Relaxed structures: P63/mmc Co(10-10) on P4/nmm PaAs2(001)

5 cells of Co(10-10) on 3 of PaAs2(001), with [0001] along [100]; the film is strained by −0.1% and −2.7% in the plane and +1.6% along its normal. The learned potential PET-MAD placed the film on the substrate, for up to three pairs of terminations. DFT then relaxed up to 6 Å on each side of the interface, with the rest of the substrate held and the rest of the film rigid, and the same atoms of each slab alone.

The strained slab of P63/mmc Co(10-10) alone (Co60), relaxed in r2SCAN+rVV10:
60
Lattice="3.9977 0 0 0 11.9931 0 0 0 25.6" pbc="T T F"
Co 2.027 1.951 7.086
Co 2.027 4.35 7.086
Co 2.027 6.748 7.086
Co 2.027 9.147 7.086
Co 2.027 11.546 7.086
Co 0.028 0.752 7.754
Co 0.028 3.15 7.754
Co 0.028 5.549 7.754
Co 0.028 7.948 7.754
Co 0.028 10.346 7.754
Co 2.027 0.752 9.166
Co 2.027 3.15 9.166
Co 2.027 5.549 9.166
Co 2.027 7.948 9.166
Co 2.027 10.346 9.166
Co 0.028 1.951 9.937
Co 0.028 4.35 9.937
Co 0.028 6.748 9.937
Co 0.028 9.147 9.937
Co 0.028 11.545 9.937
Co 2.027 1.951 11.343
Co 2.027 4.349 11.343
Co 2.027 6.748 11.343
Co 2.027 9.147 11.343
Co 2.027 11.545 11.343
Co 0.028 0.752 12.108
Co 0.028 3.15 12.108
Co 0.028 5.549 12.108
Co 0.028 7.948 12.108
Co 0.028 10.346 12.108
Co 2.028 0.752 13.523
Co 2.028 3.15 13.523
Co 2.028 5.549 13.523
Co 2.028 7.947 13.523
Co 2.028 10.346 13.523
Co 0.029 1.951 14.246
Co 0.029 4.349 14.246
Co 0.029 6.748 14.246
Co 0.029 9.147 14.246
Co 0.029 11.545 14.246
Co 2.028 1.951 15.693
Co 2.028 4.349 15.693
Co 2.028 6.748 15.693
Co 2.028 9.147 15.693
Co 2.028 11.545 15.693
Co 0.029 0.752 16.416
Co 0.029 3.15 16.416
Co 0.029 5.549 16.416
Co 0.029 7.947 16.416
Co 0.029 10.346 16.416
Co 2.028 0.752 17.862
Co 2.028 3.15 17.862
Co 2.028 5.549 17.862
Co 2.028 7.947 17.862
Co 2.028 10.346 17.862
Co 0.029 1.951 18.585
Co 0.029 4.349 18.585
Co 0.029 6.748 18.585
Co 0.029 9.147 18.585
Co 0.029 11.545 18.585
